Relaxed structures from a DFT study of the aqueous cleavage of the Ge-Si bond of Ge(SiH3)(OH)2-SiH3 (a cluster model of SiGe) by water; 3 further explicit waters

They can include metastable forms and fragments. Learned potentials proposed many of the starting structures.

The reactants' complex (1 Ge, 16 H, 6 O and 2 Si atoms, singlet), relaxed in B3LYP-D4 in a continuum of water:
25
pbc="F F F"
O 0.001 0.555 1.352
Ge 0.079 0.982 -0.426
O -0.004 -0.611 -1.323
Si -1.935 2.238 -0.804
Si 2.26 1.834 -0.969
O -2.425 -1.755 -0.753
O 2.201 -0.965 1.938
O 1.982 -2.257 -0.464
O -2.23 -0.922 1.847
H 0.805 0.045 1.631
H -0.887 -1.046 -1.193
H -1.821 3.557 -0.133
H -2.114 2.435 -2.263
H -3.09 1.49 -0.249
H 3.274 0.781 -0.717
H 2.287 2.228 -2.4
H 2.539 3.018 -0.12
H -2.442 -1.485 0.2
H -3.168 -1.286 -1.162
H 3.022 -0.449 1.923
H 2.201 -1.474 1.088
H 1.229 -1.718 -0.822
H 1.632 -3.156 -0.374
H -1.395 -0.395 1.74
H -1.999 -1.643 2.451

The products' complex (1 Ge, 16 H, 6 O and 2 Si atoms, singlet), relaxed in B3LYP-D4 in a continuum of water:
25
pbc="F F F"
O 0.216 -1.846 0.289
Ge 1.242 -0.391 0.496
O 0.529 1.026 -0.328
Si 3.472 -0.811 -0.252
Si -0.47 -0.22 -3.336
O -2.468 -1.29 0.358
O -2.035 1.398 0.63
O -1.056 1.466 3.142
O 1.13 0.095 2.253
H 0.796 -0.866 -2.916
H -0.405 1.201 -0.058
H 4.027 -1.917 0.563
H 3.422 -1.186 -1.684
H 4.26 0.428 -0.058
H -1.546 -0.525 -2.365
H -0.861 -0.748 -4.669
H -0.281 1.247 -3.441
H -2.797 -1.468 -0.537
H -0.757 -1.653 0.331
H -1.788 1.542 1.581
H -2.633 2.12 0.384
H -0.232 0.986 2.878
H -2.427 -0.305 0.418
H -0.755 2.33 3.464
H 1.418 -0.61 2.856

An intermediate (1 Ge, 16 H, 6 O and 2 Si atoms, singlet), relaxed in B3LYP-D4 in a continuum of water:
25
pbc="F F F"
O 0.533 2.833 0.135
Ge 0.498 1.1 0.542
O -1.218 0.709 0.236
Si 1.545 0.244 2.521
Si -1.541 -2.293 1.675
O 0.654 -2.118 -0.961
O 0.58 1.289 -3.151
O 1.382 0.334 -0.956
O -1.988 1.138 -2.378
H 1.349 3.271 0.426
H -1.377 -0.243 0.524
H 0.587 0.443 3.627
H 1.824 -1.183 2.261
H 2.788 1.024 2.722
H -3.023 -2.614 1.776
H -1.288 -1.942 3.133
H -1.01 -3.719 1.709
H -0.037 -2.09 -0.245
H 1.324 -2.743 -0.639
H 0.861 2.209 -3.275
H -0.399 1.326 -2.967
H 1.097 0.754 -1.873
H 1.175 -0.675 -1.008
H -2.521 1.947 -2.415
H -1.795 0.998 -1.419

An intermediate (1 Ge, 16 H, 6 O and 2 Si atoms, singlet), relaxed in B3LYP-D4 in a continuum of water:
25
pbc="F F F"
O -0.575 0.316 -0.737
Ge 0.291 -1 0.136
O 1.196 -0.226 1.512
Si 1.595 -2.45 -1.256
Si 1.452 1.029 -3.178
O -1.127 -1.726 0.988
O 0.163 2.098 2.49
O -1.801 1.879 0.864
O -3.1 -0.074 1.896
H 0.005 0.626 -1.53
H 2.145 -0.121 1.328
H 2.857 -1.75 -1.577
H 1.853 -3.694 -0.492
H 0.791 -2.725 -2.467
H 2.9 1.374 -2.848
H 1.738 -0.024 -4.244
H 1.18 2.197 -4.121
H -3.937 -0.291 1.458
H -0.891 -2.483 1.548
H 0.597 1.247 2.223
H -0.079 1.986 3.423
H -1.066 2.057 1.564
H -2.419 1.179 1.293
H -1.314 1.34 0.133
H -2.454 -0.763 1.595

An intermediate (1 Ge, 16 H, 6 O and 2 Si atoms, singlet), relaxed in B3LYP-D4 in a continuum of water:
25
pbc="F F F"
O 0.191 -1.549 -0.457
Ge 1.263 -0.011 -0.444
O 2.722 -1.012 -1.224
Si 1.005 1.418 -2.347
Si 2.193 0.459 1.717
O -0.538 0.882 0.302
O -2.19 -1.811 0.197
O -1.734 -0.356 2.278
O -2.698 0.356 -1.093
H 0.669 -2.275 -0.887
H 3.099 -1.654 -0.602
H -0.188 0.972 -3.116
H 0.776 2.816 -1.897
H 2.184 1.399 -3.252
H 3.622 0.061 1.828
H 1.416 -0.277 2.749
H 2.085 1.915 2
H -0.383 1.826 0.458
H -1.211 0.2 1.613
H -1.88 0.692 -0.6
H -1.174 -1.784 -0.109
H -2.127 -1.395 1.127
H -1.075 -0.715 2.892
H -2.586 -1.049 -0.359
H -3.439 0.891 -0.772
